Relaxed structures from a DFT study of Ni at the Σ3 (112)[1-10] symmetric tilt grain boundary in fcc Cu

They can include metastable forms and reference structures, such as a clean host or a free molecule. Learned potentials proposed many of the starting structures, and made any amorphous part.

A slab (Cu231Ni), relaxed in r2SCAN with the first 20 atoms held:
232
Lattice="5.0567 6.1932 0 -5.0567 6.1932 0 0 0 54.39" pbc="T T F"
Cu -2.526 3.67 26.237
Cu 0.003 3.67 26.237
Cu 2.531 3.67 26.237
Cu 0.003 9.863 26.237
Cu -3.79 5.796 26.675
Cu -1.262 5.796 26.675
Cu 1.267 5.796 26.675
Cu 3.795 5.796 26.675
Cu -1.262 1.969 27.656
Cu 1.267 1.969 27.656
Cu -1.262 8.162 27.656
Cu 1.267 8.162 27.656
Cu 0.003 0.103 28.703
Cu -1.262 4.193 28.675
Cu 1.267 4.193 28.675
Cu -2.526 6.297 28.703
Cu 0.003 6.297 28.703
Cu 2.531 6.297 28.703
Cu -1.262 10.386 28.675
Cu 1.267 10.386 28.675
Cu -1.277 3.774 6.472
Cu 1.251 3.774 6.472
Cu -1.277 9.967 6.472
Cu 1.251 9.967 6.472
Cu -2.541 5.801 7.1
Cu -0.013 5.801 7.1
Cu 2.515 5.801 7.1
Cu -0.013 11.994 7.1
Cu -1.278 1.651 7.755
Cu 1.251 1.651 7.755
Cu -1.278 7.844 7.755
Cu 1.251 7.844 7.755
Cu -2.542 3.702 8.555
Cu -0.013 3.703 8.555
Cu 2.515 3.702 8.555
Cu -0.013 9.896 8.555
Cu -3.806 5.803 9.267
Cu -1.277 5.803 9.267
Cu 1.251 5.803 9.267
Cu 3.779 5.803 9.267
Cu -0.012 1.666 9.986
Cu -2.541 7.859 9.986
Cu -0.012 7.859 9.986
Cu 2.516 7.859 9.986
Cu -1.276 3.735 10.724
Cu 1.253 3.735 10.724
Cu -1.276 9.928 10.724
Cu 1.253 9.928 10.724
Cu -2.538 5.799 11.454
Cu -0.01 5.8 11.454
Cu 2.518 5.799 11.454
Cu -0.01 11.993 11.454
Cu -1.274 1.669 12.179
Cu 1.255 1.669 12.179
Cu -1.274 7.862 12.179
Cu 1.255 7.862 12.179
Cu -2.538 3.733 12.913
Cu -0.01 3.733 12.913
Cu 2.519 3.733 12.913
Cu -0.01 9.926 12.913
Cu -3.801 5.797 13.645
Cu -1.273 5.797 13.645
Cu 1.255 5.797 13.645
Cu 3.784 5.797 13.645
Cu -0.008 1.667 14.372
Cu -2.536 7.86 14.372
Cu -0.008 7.86 14.372
Cu 2.521 7.86 14.372
Cu -1.271 3.73 15.102
Cu 1.258 3.73 15.102
Cu -1.271 9.923 15.102
Cu 1.258 9.923 15.102
Cu -2.534 5.792 15.834
Cu -0.006 5.792 15.834
Cu 2.523 5.792 15.834
Cu -0.006 11.986 15.834
Cu -1.27 1.663 16.56
Cu 1.259 1.663 16.56
Cu -1.27 7.856 16.56
Cu 1.259 7.856 16.56
Cu -2.533 3.726 17.296
Cu -0.005 3.726 17.296
Cu 2.523 3.726 17.296
Cu -0.005 9.919 17.296
Cu -3.796 5.788 18.023
Cu -1.268 5.788 18.023
Cu 1.26 5.788 18.023
Cu 3.789 5.788 18.023
Cu -0.003 1.659 18.746
Cu -2.531 7.853 18.746
Cu -0.003 7.853 18.746
Cu 2.526 7.853 18.746
Cu -1.266 3.722 19.495
Cu 1.262 3.722 19.495
Cu -1.266 9.915 19.495
Cu 1.262 9.915 19.495
Cu -2.53 5.783 20.211
Cu -0.002 5.783 20.211
Cu 2.527 5.783 20.211
Cu -0.002 11.976 20.211
Cu -1.265 1.656 20.929
Cu 1.263 1.656 20.929
Cu -1.265 7.849 20.929
Cu 1.263 7.849 20.929
Cu -2.529 3.717 21.702
Cu 0 3.717 21.702
Cu 2.528 3.717 21.702
Cu 0 9.91 21.702
Cu -3.792 5.774 22.392
Cu -1.264 5.774 22.392
Cu 1.265 5.774 22.392
Cu 3.793 5.774 22.392
Cu 0.001 1.652 23.105
Cu -2.527 7.845 23.105
Cu 0.001 7.845 23.105
Cu 2.53 7.845 23.104
Cu -1.262 3.711 23.931
Cu 1.266 3.711 23.931
Cu -1.262 9.904 23.931
Cu 1.266 9.904 23.931
Cu -2.526 5.763 24.555
Cu 0.002 5.763 24.555
Cu 2.531 5.763 24.555
Cu 0.002 11.956 24.555
Cu -1.261 1.648 25.266
Cu 1.268 1.648 25.266
Cu -1.261 7.841 25.266
Cu 1.268 7.841 25.266
Cu 0.004 2.361 29.82
Cu -2.524 8.555 29.82
Cu 0.004 8.555 29.82
Cu 2.532 8.555 29.82
Cu -3.788 6.601 30.742
Cu -1.26 6.601 30.741
Cu 1.268 6.601 30.742
Cu 3.797 6.601 30.741
Cu -2.523 4.517 31.046
Cu 0.005 4.517 31.046
Cu 2.534 4.517 31.046
Cu 0.006 10.71 31.046
Cu -1.259 2.544 32.008
Cu 1.269 2.544 32.008
Cu -1.259 8.737 32.008
Cu 1.27 8.737 32.008
Cu 0.004 0.486 32.82
Cu -2.524 6.679 32.82
Cu 0.004 6.679 32.82
Cu 2.533 6.679 32.82
Cu -1.261 4.615 33.363
Cu 1.267 4.615 33.363
Cu -1.261 10.809 33.363
Cu 1.267 10.809 33.363
Cu 0.003 2.577 34.196
Cu -2.525 8.77 34.196
Cu 0.004 8.77 34.196
Cu 2.531 8.769 34.197
Cu -3.79 6.697 34.952
Cu -1.262 6.697 34.952
Cu 1.266 6.697 34.952
Cu 3.795 6.697 34.952
Cu -2.527 4.636 35.606
Cu 0.001 4.636 35.607
Cu 2.529 4.636 35.606
Cu 0.001 10.829 35.607
Cu -1.264 2.58 36.384
Cu 1.265 2.58 36.382
Cu -1.263 8.773 36.382
Cu 1.265 8.773 36.384
Cu -0.001 0.512 37.12
Cu -2.529 6.704 37.119
Cu -0.001 6.705 37.12
Cu 2.528 6.704 37.119
Cu -1.266 4.643 37.82
Cu 1.263 4.643 37.819
Cu 3.791 4.643 37.819
Cu 1.262 10.837 37.82
Cu -0.001 2.582 38.57
Cu -2.53 8.775 38.568
Cu -0.002 8.775 38.57
Cu 2.527 8.775 38.57
Cu -3.795 6.71 39.302
Cu -1.267 6.71 39.301
Cu 1.261 6.709 39.301
Cu 3.79 6.709 39.302
Cu -2.532 4.647 40.02
Cu -0.004 4.648 40.02
Cu 2.524 4.646 40.019
Cu -0.004 10.841 40.02
Cu -1.268 2.585 40.756
Cu 1.26 2.584 40.756
Cu -1.269 8.778 40.756
Cu 1.259 8.778 40.756
Cu -0.004 0.518 41.489
Cu -2.534 6.712 41.487
Cu -0.007 6.711 41.489
Cu 2.523 6.712 41.487
Cu -1.27 4.65 42.218
Cu 1.259 4.649 42.216
Cu 3.787 4.649 42.216
Cu 1.259 10.843 42.218
Cu -0.005 2.586 42.944
Cu -2.534 8.78 42.942
Cu -0.007 8.779 42.944
Cu 2.523 8.784 42.946
Cu -3.792 6.715 43.681
Cu -1.279 6.715 43.681
Cu 1.255 6.716 43.672
Cu 3.787 6.716 43.672
Cu -0.005 4.646 44.409
Cu 2.52 4.646 44.41
Cu -2.536 4.663 44.417
Cu -0.011 10.839 44.409
Cu -1.272 2.597 45.126
Cu 1.26 2.583 45.128
Cu -1.277 8.776 45.128
Cu 1.256 8.79 45.126
Cu 0.001 0.496 45.834
Ni -2.536 6.691 45.849
Cu -0.017 6.689 45.834
Cu 2.521 6.691 45.835
Cu 1.255 4.641 46.635
Cu 3.786 4.641 46.635
Cu -3.794 4.651 46.628
Cu -1.279 4.651 46.629
Cu -0.014 2.603 47.288
Cu -2.536 8.786 47.274
Cu -0.001 8.796 47.288
Cu 2.521 8.795 47.291
Cu -3.796 6.771 47.907
Cu -1.275 6.771 47.907
Cu 1.257 6.767 47.916
Cu 3.786 6.767 47.916

A slab (Cu231Ni), relaxed in r2SCAN with the first 20 atoms held:
232
Lattice="5.0567 6.1932 0 -5.0567 6.1932 0 0 0 54.39" pbc="T T F"
Cu -2.526 3.67 26.237
Cu 0.003 3.67 26.237
Cu 2.531 3.67 26.237
Cu 0.003 9.863 26.237
Cu -3.79 5.796 26.675
Cu -1.262 5.796 26.675
Cu 1.267 5.796 26.675
Cu 3.795 5.796 26.675
Cu -1.262 1.969 27.656
Cu 1.267 1.969 27.656
Cu -1.262 8.162 27.656
Cu 1.267 8.162 27.656
Cu 0.003 0.103 28.703
Cu -1.262 4.193 28.675
Cu 1.267 4.193 28.675
Cu -2.526 6.297 28.703
Cu 0.003 6.297 28.703
Cu 2.531 6.297 28.703
Cu -1.262 10.386 28.675
Cu 1.267 10.386 28.675
Cu -1.275 3.776 6.487
Cu 1.256 3.785 6.483
Cu -1.276 9.969 6.476
Cu 1.25 9.978 6.483
Cu -2.542 5.808 7.11
Cu -0.009 5.808 7.11
Cu 2.523 5.805 7.131
Cu -0.017 11.998 7.131
Cu -1.276 1.651 7.783
Cu 1.257 1.662 7.765
Cu -1.275 7.853 7.762
Cu 1.249 7.855 7.765
Cu -2.543 3.708 8.564
Cu -0.008 3.708 8.564
Cu 2.523 3.72 8.567
Cu -0.019 9.913 8.566
Cu -3.814 5.806 9.278
Cu -1.276 5.807 9.273
Cu 1.262 5.807 9.277
Ni 3.781 5.811 9.277
Cu -0.016 1.661 9.988
Cu -2.54 7.865 9.989
Cu -0.011 7.865 9.989
Cu 2.522 7.854 9.988
Cu -1.275 3.736 10.729
Cu 1.251 3.734 10.73
Cu -1.275 9.941 10.725
Cu 1.256 9.927 10.73
Cu 2.525 5.799 11.448
Cu -0.015 11.992 11.448
Cu -2.539 5.8 11.456
Cu -0.008 5.8 11.456
Cu -1.273 1.669 12.182
Cu 1.254 1.667 12.181
Cu -1.273 7.864 12.178
Cu 1.257 7.861 12.181
Cu -2.537 3.732 12.916
Cu -0.009 3.732 12.915
Cu 2.519 3.732 12.914
Cu -0.008 9.925 12.914
Cu -3.802 5.796 13.643
Cu -1.272 5.797 13.645
Cu 1.258 5.796 13.643
Cu 3.784 5.797 13.643
Cu -0.007 1.666 14.373
Cu -2.535 7.859 14.372
Cu -0.007 7.859 14.372
Cu 2.521 7.859 14.373
Cu -1.27 3.729 15.104
Cu 1.258 3.73 15.104
Cu -1.27 9.922 15.103
Cu 1.258 9.923 15.104
Cu -2.534 5.792 15.833
Cu -0.005 5.792 15.833
Cu 2.524 5.792 15.834
Cu -0.006 11.985 15.834
Cu -1.269 1.663 16.562
Cu 1.259 1.663 16.56
Cu -1.269 7.856 16.561
Cu 1.259 7.856 16.56
Cu -2.533 3.726 17.298
Cu -0.005 3.725 17.297
Cu 2.524 3.725 17.297
Cu -0.005 9.919 17.297
Cu -3.796 5.788 18.023
Cu -1.268 5.787 18.023
Cu 1.261 5.788 18.023
Cu 3.789 5.787 18.024
Cu -0.002 1.659 18.747
Cu -2.531 7.852 18.746
Cu -0.002 7.852 18.746
Cu 2.526 7.852 18.747
Cu -1.266 3.722 19.496
Cu 1.262 3.722 19.495
Cu -1.266 9.915 19.496
Cu 1.262 9.915 19.495
Cu -2.53 5.783 20.211
Cu -0.001 5.783 20.211
Cu 2.527 5.783 20.211
Cu -0.001 11.976 20.211
Cu -1.265 1.655 20.929
Cu 1.264 1.656 20.929
Cu -1.265 7.848 20.929
Cu 1.263 7.849 20.93
Cu -2.529 3.717 21.702
Cu 0 3.717 21.702
Cu 2.528 3.717 21.702
Cu 0 9.91 21.702
Cu -3.792 5.774 22.392
Cu -1.263 5.774 22.392
Cu 1.265 5.774 22.392
Cu 3.793 5.774 22.392
Cu 0.002 1.652 23.105
Cu -2.526 7.845 23.105
Cu 0.001 7.845 23.105
Cu 2.53 7.845 23.105
Cu -1.262 3.711 23.931
Cu 1.266 3.711 23.931
Cu -1.262 9.904 23.931
Cu 1.266 9.905 23.931
Cu -2.526 5.763 24.555
Cu 0.002 5.763 24.556
Cu 2.531 5.763 24.555
Cu 0.003 11.956 24.556
Cu -1.26 1.648 25.266
Cu 1.268 1.648 25.266
Cu -1.26 7.841 25.266
Cu 1.268 7.841 25.266
Cu 0.004 2.363 29.819
Cu -2.525 8.556 29.82
Cu 0.004 8.556 29.82
Cu 2.532 8.556 29.82
Cu -3.789 6.604 30.742
Cu -1.26 6.604 30.742
Cu 1.268 6.604 30.742
Cu 3.797 6.604 30.742
Cu -2.523 4.52 31.043
Cu 0.005 4.52 31.043
Cu 2.533 4.52 31.044
Cu 0.005 10.713 31.043
Cu -1.259 2.549 32.006
Cu 1.269 2.549 32.007
Cu -1.259 8.743 32.007
Cu 1.269 8.743 32.007
Cu 0.004 0.493 32.82
Cu -2.525 6.686 32.82
Cu 0.004 6.686 32.82
Cu 2.532 6.686 32.82
Cu -1.261 4.623 33.361
Cu 1.267 4.623 33.361
Cu -1.262 10.816 33.361
Cu 1.267 10.816 33.361
Cu 0.002 2.585 34.195
Cu -2.526 8.778 34.195
Cu 0.003 8.778 34.195
Cu 2.531 8.778 34.195
Cu -3.791 6.707 34.951
Cu -1.262 6.707 34.951
Cu 1.266 6.707 34.951
Cu 3.794 6.707 34.951
Cu -2.528 4.646 35.605
Cu 0 4.646 35.605
Cu 2.529 4.646 35.605
Cu 0 10.839 35.605
Cu -1.264 2.59 36.381
Cu 1.264 2.59 36.381
Cu -1.264 8.783 36.381
Cu 1.264 8.784 36.381
Cu -0.002 0.522 37.118
Cu -2.53 6.715 37.118
Cu -0.002 6.715 37.118
Cu 2.527 6.715 37.118
Cu -3.795 4.655 37.818
Cu -1.267 4.655 37.818
Cu 1.262 4.655 37.818
Cu 3.79 4.655 37.818
Cu -0.002 2.594 38.567
Cu -2.531 8.787 38.567
Cu -0.002 8.787 38.567
Cu 2.526 8.787 38.567
Cu -3.796 6.722 39.3
Cu -1.267 6.722 39.3
Cu 1.261 6.722 39.3
Cu 3.789 6.722 39.3
Cu -2.533 4.659 40.017
Cu -0.005 4.659 40.017
Cu 2.524 4.659 40.017
Cu -0.005 10.853 40.017
Cu -1.27 2.598 40.753
Cu 1.259 2.598 40.753
Cu -1.27 8.791 40.753
Cu 1.259 8.791 40.753
Cu -0.006 0.532 41.485
Cu -2.535 6.725 41.485
Cu -0.006 6.725 41.485
Cu 2.522 6.725 41.485
Cu -3.799 4.663 42.215
Cu -1.271 4.663 42.215
Cu 1.258 4.663 42.215
Cu 3.786 4.663 42.215
Cu -0.007 2.601 42.942
Cu -2.535 8.794 42.942
Cu -0.007 8.794 42.942
Cu 2.522 8.794 42.943
Cu -3.801 6.729 43.673
Cu -1.272 6.729 43.673
Cu 1.256 6.729 43.673
Cu 3.785 6.729 43.673
Cu -2.538 4.66 44.41
Cu -0.009 4.66 44.41
Cu 2.519 4.66 44.41
Cu -0.009 10.854 44.41
Cu -1.274 2.604 45.129
Cu 1.254 2.604 45.129
Cu -1.274 8.797 45.129
Cu 1.254 8.797 45.129
Cu -0.01 0.504 45.842
Cu -2.538 6.697 45.842
Cu -0.01 6.697 45.842
Cu 2.518 6.697 45.842
Cu -1.275 4.646 46.641
Cu 1.254 4.646 46.641
Cu 3.782 4.646 46.641
Cu 1.254 10.839 46.641
Cu -0.01 2.603 47.296
Cu -2.538 8.796 47.296
Cu -0.01 8.796 47.296
Cu 2.519 8.796 47.296
Cu -3.802 6.77 47.925
Cu -1.274 6.77 47.925
Cu 1.255 6.77 47.925
Cu 3.783 6.77 47.925

A slab (Cu231Ni), relaxed in r2SCAN with the first 20 atoms held:
232
Lattice="5.0567 6.1932 0 -5.0567 6.1932 0 0 0 54.39" pbc="T T F"
Cu -2.526 3.67 26.237
Cu 0.003 3.67 26.237
Cu 2.531 3.67 26.237
Cu 0.003 9.863 26.237
Cu -3.79 5.796 26.675
Cu -1.262 5.796 26.675
Cu 1.267 5.796 26.675
Cu 3.795 5.796 26.675
Cu -1.262 1.969 27.656
Cu 1.267 1.969 27.656
Cu -1.262 8.162 27.656
Cu 1.267 8.162 27.656
Cu 0.003 0.103 28.703
Cu -1.262 4.193 28.675
Cu 1.267 4.193 28.675
Cu -2.526 6.297 28.703
Cu 0.003 6.297 28.703
Cu 2.531 6.297 28.703
Cu -1.262 10.386 28.675
Cu 1.267 10.386 28.675
Cu -1.276 3.8 6.476
Cu 1.246 3.795 6.479
Cu -1.276 9.923 6.498
Cu 1.258 9.988 6.479
Cu -2.529 5.834 7.103
Cu -0.023 5.834 7.103
Cu 2.52 5.803 7.101
Cu -0.016 11.997 7.102
Cu -1.276 1.661 7.752
Cu 1.268 1.663 7.752
Ni -1.276 7.841 7.833
Cu 1.237 7.856 7.752
Cu -2.54 3.711 8.556
Cu -0.013 3.711 8.555
Cu 2.516 3.701 8.563
Cu -0.013 9.895 8.563
Cu -3.805 5.806 9.264
Cu -1.277 5.804 9.275
Cu 1.25 5.806 9.264
Cu 3.779 5.805 9.264
Cu -0.012 1.67 9.98
Cu -2.54 7.859 9.987
Cu -0.014 7.859 9.987
Cu 2.514 7.863 9.98
Cu -1.276 3.736 10.727
Cu 1.252 3.738 10.726
Cu -1.276 9.931 10.73
Cu 1.253 9.931 10.726
Cu 2.517 5.803 11.45
Cu -2.541 5.8 11.456
Cu -0.01 5.8 11.457
Cu -0.01 11.996 11.45
Cu -1.274 1.668 12.177
Cu 1.254 1.671 12.177
Cu -1.274 7.863 12.181
Cu 1.254 7.864 12.177
Cu -2.538 3.733 12.914
Cu -0.01 3.733 12.914
Cu 2.518 3.734 12.913
Cu -0.01 9.927 12.914
Cu -3.803 5.799 13.645
Cu -1.274 5.797 13.645
Cu 1.256 5.799 13.645
Cu 3.783 5.797 13.642
Cu -0.009 1.668 14.372
Cu -2.537 7.861 14.372
Cu -0.008 7.861 14.373
Cu 2.521 7.861 14.372
Cu -1.272 3.73 15.104
Cu 1.257 3.731 15.102
Cu -1.271 9.924 15.104
Cu 1.257 9.924 15.103
Cu -2.535 5.793 15.833
Cu -0.006 5.793 15.833
Cu 2.523 5.793 15.833
Cu -0.007 11.986 15.833
Cu -1.27 1.663 16.561
Cu 1.258 1.664 16.56
Cu -1.27 7.856 16.561
Cu 1.258 7.857 16.56
Cu -2.534 3.726 17.297
Cu -0.006 3.726 17.297
Cu 2.523 3.726 17.297
Cu -0.005 9.92 17.297
Cu -3.797 5.788 18.022
Cu -1.268 5.788 18.024
Cu 1.26 5.788 18.022
Cu 3.788 5.788 18.023
Cu -0.003 1.659 18.746
Cu -2.532 7.853 18.746
Cu -0.003 7.853 18.746
Cu 2.525 7.853 18.746
Cu -1.267 3.722 19.495
Cu 1.262 3.723 19.495
Cu -1.267 9.916 19.495
Cu 1.262 9.916 19.496
Cu -2.531 5.783 20.211
Cu -0.002 5.783 20.211
Cu 2.526 5.783 20.211
Cu -0.002 11.976 20.211
Cu -1.266 1.656 20.929
Cu 1.263 1.656 20.929
Cu -1.265 7.849 20.929
Cu 1.263 7.849 20.929
Cu -2.529 3.717 21.702
Cu -0.001 3.717 21.702
Cu 2.528 3.717 21.702
Cu -0.001 9.91 21.702
Cu -3.792 5.774 22.392
Cu -1.264 5.774 22.391
Cu 1.265 5.774 22.392
Cu 3.793 5.774 22.392
Cu 0.001 1.652 23.105
Cu -2.527 7.845 23.104
Cu 0.001 7.845 23.104
Cu 2.53 7.845 23.105
Cu -1.262 3.711 23.931
Cu 1.266 3.711 23.931
Cu -1.262 9.904 23.931
Cu 1.266 9.904 23.931
Cu -2.526 5.763 24.555
Cu 0.002 5.763 24.555
Cu 2.531 5.763 24.555
Cu 0.002 11.956 24.556
Cu -1.261 1.648 25.266
Cu 1.268 1.648 25.266
Cu -1.261 7.841 25.266
Cu 1.268 7.841 25.266
Cu 0.004 2.363 29.819
Cu -2.525 8.556 29.82
Cu 0.004 8.556 29.82
Cu 2.532 8.556 29.82
Cu -3.789 6.604 30.742
Cu -1.26 6.604 30.742
Cu 1.268 6.604 30.742
Cu 3.797 6.604 30.742
Cu -2.523 4.52 31.043
Cu 0.005 4.52 31.043
Cu 2.533 4.52 31.044
Cu 0.005 10.713 31.043
Cu -1.259 2.549 32.007
Cu 1.269 2.549 32.007
Cu -1.259 8.743 32.007
Cu 1.269 8.743 32.007
Cu 0.004 0.493 32.82
Cu -2.525 6.686 32.82
Cu 0.004 6.686 32.82
Cu 2.532 6.686 32.82
Cu -1.261 4.623 33.361
Cu 1.267 4.623 33.361
Cu -1.262 10.816 33.361
Cu 1.267 10.816 33.361
Cu 0.003 2.585 34.195
Cu -2.526 8.778 34.195
Cu 0.003 8.778 34.195
Cu 2.531 8.778 34.195
Cu -3.791 6.706 34.951
Cu -1.262 6.706 34.951
Cu 1.266 6.706 34.951
Cu 3.794 6.706 34.951
Cu -2.528 4.645 35.605
Cu 0 4.645 35.605
Cu 2.529 4.645 35.605
Cu 0 10.839 35.605
Cu -1.264 2.59 36.381
Cu 1.264 2.59 36.381
Cu -1.264 8.783 36.381
Cu 1.264 8.783 36.381
Cu -0.002 0.522 37.118
Cu -2.53 6.715 37.118
Cu -0.001 6.715 37.118
Cu 2.527 6.715 37.118
Cu -3.795 4.654 37.818
Cu -1.267 4.654 37.818
Cu 1.262 4.654 37.818
Cu 3.79 4.654 37.818
Cu -0.002 2.593 38.568
Cu -2.531 8.787 38.568
Cu -0.002 8.787 38.568
Cu 2.526 8.787 38.568
Cu -3.796 6.722 39.3
Cu -1.268 6.721 39.3
Cu 1.261 6.722 39.3
Cu 3.789 6.721 39.3
Cu -2.533 4.659 40.018
Cu -0.005 4.659 40.018
Cu 2.524 4.659 40.018
Cu -0.005 10.852 40.018
Cu -1.27 2.598 40.754
Cu 1.259 2.598 40.754
Cu -1.27 8.791 40.754
Cu 1.259 8.791 40.754
Cu -0.006 0.532 41.485
Cu -2.535 6.725 41.485
Cu -0.006 6.725 41.485
Cu 2.522 6.725 41.485
Cu -3.799 4.663 42.215
Cu -1.271 4.663 42.215
Cu 1.258 4.663 42.215
Cu 3.786 4.663 42.215
Cu -0.007 2.601 42.943
Cu -2.535 8.794 42.943
Cu -0.007 8.794 42.943
Cu 2.522 8.794 42.943
Cu -3.801 6.729 43.673
Cu -1.272 6.729 43.673
Cu 1.256 6.729 43.673
Cu 3.785 6.729 43.673
Cu -2.538 4.66 44.41
Cu -0.009 4.66 44.41
Cu 2.519 4.66 44.41
Cu -0.009 10.854 44.41
Cu -1.274 2.604 45.129
Cu 1.254 2.604 45.129
Cu -1.274 8.797 45.129
Cu 1.254 8.797 45.129
Cu -0.01 0.504 45.842
Cu -2.539 6.697 45.842
Cu -0.01 6.697 45.842
Cu 2.518 6.697 45.842
Cu -1.275 4.646 46.642
Cu 1.254 4.646 46.642
Cu 3.782 4.646 46.642
Cu 1.254 10.839 46.642
Cu -0.01 2.603 47.296
Cu -2.538 8.796 47.296
Cu -0.01 8.796 47.296
Cu 2.519 8.796 47.296
Cu -3.802 6.77 47.925
Cu -1.274 6.77 47.925
Cu 1.255 6.77 47.925
Cu 3.783 6.77 47.925
